Relaxed structures from a DFT study of the reaction MoF6* → MoF5* + F* on Si-terminated tetragonal MoSi2(112) precovered with 9.7 F per nm²

They can include metastable forms and reference structures, such as a clean host or a free molecule. Learned potentials proposed many of the starting structures, and made any amorphous part.

A slab (F12Mo24Si60), relaxed in rev-vdW-DF2 with the first 48 atoms held:
96
Lattice="12.8556 0 0 -3.222 9.6417 0 0 0 27.5" pbc="T T F"
Si 3.178 3.18 6
Si 9.606 3.18 6
Si -0.039 6.394 6
Si 6.389 6.394 6
Si 3.172 9.608 6
Si 9.6 9.608 6
Si 5.609 2.397 6.673
Si 12.036 2.397 6.673
Si 2.392 5.611 6.673
Si 8.82 5.611 6.673
Si -0.825 8.825 6.673
Si 5.603 8.825 6.673
Mo 1.581 1.583 7.321
Mo 8.009 1.583 7.321
Mo 4.793 4.797 7.321
Mo 11.22 4.797 7.321
Mo 1.576 8.011 7.321
Mo 8.004 8.011 7.321
Si 3.982 0.769 7.968
Si 10.41 0.769 7.968
Si 0.765 3.983 7.968
Si 7.193 3.983 7.968
Si 3.977 7.197 7.968
Si 10.404 7.197 7.968
Si 3.196 3.199 8.641
Si 9.624 3.199 8.641
Si -0.02 6.413 8.641
Si 6.407 6.413 8.641
Si 3.191 9.627 8.641
Si 9.619 9.627 8.641
Mo 5.597 2.385 9.289
Mo 12.024 2.385 9.289
Mo 2.38 5.599 9.289
Mo 8.808 5.599 9.289
Mo -0.836 8.813 9.289
Mo 5.591 8.813 9.289
Si 1.57 1.571 9.937
Si 7.997 1.571 9.937
Si 4.781 4.785 9.937
Si 11.209 4.785 9.937
Si 1.564 7.999 9.937
Si 7.992 7.999 9.937
Si 4 0.787 10.609
Si 10.428 0.787 10.609
Si 0.784 4.001 10.609
Si 7.212 4.001 10.609
Si 3.995 7.215 10.609
Si 10.423 7.215 10.609
Mo 3.185 3.186 11.21
Mo 9.615 3.163 11.236
Mo -0.059 6.393 11.243
Mo 9.592 9.623 11.214
Mo 6.412 6.412 11.295
Mo 3.185 9.622 11.268
Si 5.604 2.388 11.863
Si 8.801 5.563 11.898
Si 5.607 8.788 11.856
Si 12.034 2.359 12.03
Si 2.371 5.621 11.953
Si -0.876 8.842 11.976
Si 8.028 8.017 12.437
Si 1.612 1.629 12.512
Si 8.021 1.6 12.63
Si 4.73 4.762 12.65
Si 11.229 4.767 12.659
Si 1.591 8.022 12.687
Mo 4.018 0.825 13.156
Mo 7.215 3.996 13.152
Mo 0.843 4.067 13.217
Mo 4.042 7.229 13.155
Mo 10.398 7.229 13.151
Mo 10.495 0.759 13.269
Si 6.308 0.019 13.85
Si 3.123 3.143 13.757
Si 0.072 6.426 13.755
Si 6.239 6.188 13.937
Si 5.464 2.691 14.338
Si 9.293 2.839 14.295
Si 5.392 9.121 14.277
Si 9.341 5.281 14.423
Si 8.938 8.771 14.462
Si -1.134 8.093 14.981
F -0.217 9.496 15.025
Si 11.892 1.758 15.124
F -0.351 3.325 15.065
F 3.071 6.331 15.124
F 0.553 1.088 15.31
Si 1.945 5.109 15.341
F 6.822 6.747 15.364
F 8.828 2.546 15.831
F 9.313 5.403 16.034
F 8.711 8.565 16.044
F 2.787 4.123 16.32
F 0.958 5.752 16.439
F -1.246 7.839 16.545
F 11.358 1.756 16.623
